Relaxed point defects in LiLa5Si4ON10 (P1)

Each is one defect in a periodic cell, named by the atoms that it adds and removes. Nearby atoms may have rearranged, and its site needn't be the most stable one. Unless it was free, the lattice is the bulk crystal's, which may come from another functional.

One interstitial H atom (HLa25Li5N50O5Si20, charge +1), relaxed in r2SCAN:
106
Lattice="1.9858 8.6238 -7.6851 8.9809 -2.1091 7.7007 8.7889 -4.4075 -7.6604" pbc="T T T"
O 11.615 2.716 -13.086
Si 10.563 1.93 -12.093
N 7.629 5.189 -11.93
N 9.463 3.117 -11.561
N 11.334 1.112 -10.804
Si 8.466 4.258 -10.727
N 9.601 5.308 -9.926
N 10.074 -1.197 -9.809
N 7.558 3.444 -9.541
N 13.39 3.427 -9.478
Si 10.942 0.209 -9.377
Si 4.684 6.762 -9.442
La 11.054 3.465 -8.839
N 6.157 6.542 -8.581
N 12.387 0.001 -8.501
N 15.544 1.102 -8.471
N 9.801 1.235 -8.463
N 3.547 7.642 -8.466
Li 7.876 2.212 -7.98
Li 13.893 2.197 -7.787
La 8.006 5.283 -7.683
La 8.469 -1.434 -7.647
H 9.391 0.983 -7.561
N 6.66 2.916 -6.69
N 12.426 2.894 -6.658
N 4.125 4.215 -6.563
N 10.43 -2.281 -6.527
N 9.922 4.286 -6.55
La 5.605 0.713 -6.317
La 17.069 0.669 -6.296
La 5.058 7.214 -6.339
La 11.432 0.679 -6.21
Si 11.894 -2.652 -5.709
Si 5.592 3.879 -5.732
Si 11.363 3.875 -5.712
O 9.066 0.607 -5.567
O 14.8 0.629 -5.487
N 7.079 -1.244 -5.374
N 6.528 5.3 -5.383
N 12.855 -1.244 -5.349
La 2.677 3.078 -4.756
La 8.425 3.098 -4.762
La 8.974 -3.457 -4.714
La 14.709 -3.442 -4.723
La 14.183 3.1 -4.711
Si 8.08 -0.178 -4.481
Si 7.532 6.334 -4.457
Si 13.833 -0.183 -4.427
N 11.431 -3.436 -4.199
N 5.135 3.087 -4.226
N 10.871 3.05 -4.232
N 7.016 1.016 -3.881
N 12.75 1.003 -3.836
N 6.493 7.52 -3.813
N 8.364 5.451 -3.256
N 8.913 -1.023 -3.245
N 14.657 -1.044 -3.216
Si 12.279 -4.357 -2.994
Si 5.996 2.146 -3.04
Si 11.728 2.149 -3.017
La 11.362 -1.066 -2.751
La 17.066 -1.059 -2.814
La 5.606 -1.03 -2.797
La 5.042 5.502 -2.776
La 10.811 5.475 -2.803
N 13.425 -3.321 -2.181
N 7.148 3.161 -2.219
N 12.856 3.209 -2.225
Si 8.441 -1.881 -1.774
N 5.107 1.315 -1.842
N 10.872 1.314 -1.801
Si 7.917 4.629 -1.764
Si 14.226 -1.863 -1.715
La 14.699 -5.327 -1.192
La 2.741 1.245 -1.193
La 8.503 1.233 -1.197
La 14.192 1.267 -1.188
N 9.908 -2.185 -0.927
N 15.722 -1.996 -0.859
N 9.394 4.472 -0.885
N 7.339 -0.981 -0.783
N 13.069 -0.984 -0.759
Li 5.613 0.033 -0.154
Li 10.756 6.45 -0.176
Li 11.41 0.113 -0.119
La 5.53 3.154 -0.008
La 11.258 3.189 0.019
La 11.831 -3.291 0.057
N 16.204 -5.739 1.019
N 4.167 0.784 0.992
N 9.91 0.756 1.007
N 13.674 -4.419 1.108
N 7.404 2.145 1.127
La 8.801 -1.449 1.339
Si 15.119 -4.772 1.965
Si 8.855 1.744 1.952
O 6.534 -1.479 2.18
O 12.292 -1.479 2.196
N 9.823 3.152 2.316
N 10.321 -3.336 2.351
Si 11.308 -2.271 3.26
N 8.373 0.972 3.461
N 10.27 -1.075 3.893
N 12.146 -3.132 4.47
Si 9.196 0.038 4.671
N 8.281 -0.822 5.829

One interstitial H atom (HLa25Li5N50O5Si20, charge -1), loosely relaxed in r2SCAN:
106
Lattice="1.9858 8.6238 -7.6851 8.9809 -2.1091 7.7007 8.7889 -4.4075 -7.6604" pbc="T T T"
O 11.578 2.751 -13.173
Si 10.583 1.939 -12.137
N 7.633 5.166 -11.926
N 9.519 3.117 -11.52
N 11.41 1.064 -10.926
Si 8.484 4.251 -10.719
N 10.158 -1.211 -9.879
N 9.609 5.306 -9.913
N 7.593 3.423 -9.524
N 13.352 3.421 -9.513
Si 4.709 6.758 -9.463
Si 10.964 0.248 -9.429
La 10.993 3.37 -8.866
N 12.439 0.066 -8.557
N 6.172 6.559 -8.577
N 9.828 1.148 -8.48
N 15.571 1.094 -8.459
N 3.545 7.633 -8.509
Li 8.122 2.103 -7.775
Li 13.808 2.096 -7.848
La 8.017 5.256 -7.674
La 8.555 -1.215 -7.63
N 6.641 2.891 -6.7
N 12.427 2.889 -6.677
N 10.436 -2.298 -6.562
N 4.138 4.234 -6.587
N 9.918 4.242 -6.572
La 5.053 7.21 -6.353
La 5.595 0.648 -6.308
La 11.31 0.696 -6.312
La 17.067 0.666 -6.326
Si 11.893 -2.652 -5.723
O 8.938 0.607 -5.694
Si 5.59 3.868 -5.743
Si 11.367 3.874 -5.726
O 14.823 0.632 -5.474
N 12.837 -1.23 -5.392
N 6.528 5.298 -5.398
N 7.149 -1.283 -5.324
La 2.661 3.105 -4.757
La 8.946 -3.395 -4.735
La 14.719 -3.425 -4.74
La 8.431 3.072 -4.727
La 14.181 3.077 -4.732
Si 13.813 -0.181 -4.454
Si 7.53 6.336 -4.471
Si 8.089 -0.073 -4.42
N 11.418 -3.421 -4.21
N 5.084 3.126 -4.229
N 10.915 3.089 -4.218
N 6.763 0.941 -3.964
N 12.734 1.003 -3.876
N 6.47 7.526 -3.865
H 9.057 1.377 -3.495
N 8.354 5.472 -3.25
N 8.91 -1.022 -3.225
N 14.626 -1.049 -3.227
Si 5.925 2.149 -3.059
Si 12.261 -4.369 -3.017
Si 11.759 2.147 -3.018
La 5.623 -1.057 -2.829
La 11.367 -1.032 -2.751
La 17.086 -1.031 -2.765
La 5.065 5.481 -2.817
La 10.811 5.481 -2.799
N 7.106 3.161 -2.263
N 13.411 -3.348 -2.199
N 12.929 3.185 -2.245
Si 8.447 -1.878 -1.76
N 5.056 1.342 -1.832
Si 7.908 4.614 -1.779
Si 14.201 -1.888 -1.739
N 10.991 1.312 -1.74
La 8.557 1.229 -1.285
La 14.761 -5.293 -1.16
La 2.723 1.235 -1.217
La 14.204 1.215 -1.159
N 9.918 -2.145 -0.907
N 15.686 -2.088 -0.892
N 9.388 4.377 -0.933
N 7.323 -0.982 -0.791
N 13.06 -1.016 -0.768
Li 5.586 0.034 -0.197
Li 11.414 0.093 -0.109
La 11.797 -3.351 0.024
La 5.514 3.144 -0.01
La 11.283 3.186 0.004
N 16.175 -5.754 1.009
N 4.17 0.77 0.997
N 9.903 0.776 0.995
N 13.693 -4.335 1.146
N 7.38 2.169 1.143
La 8.809 -1.414 1.313
Si 8.845 1.765 1.936
Si 15.139 -4.758 1.976
O 6.552 -1.487 2.184
O 12.279 -1.464 2.172
N 10.322 -3.327 2.307
N 9.811 3.177 2.284
Si 11.308 -2.275 3.232
N 8.384 0.976 3.449
N 10.256 -1.095 3.87
N 12.155 -3.14 4.438
Si 9.216 0.046 4.661
N 8.315 -0.799 5.836
Li 8.862 -2.027 7.53
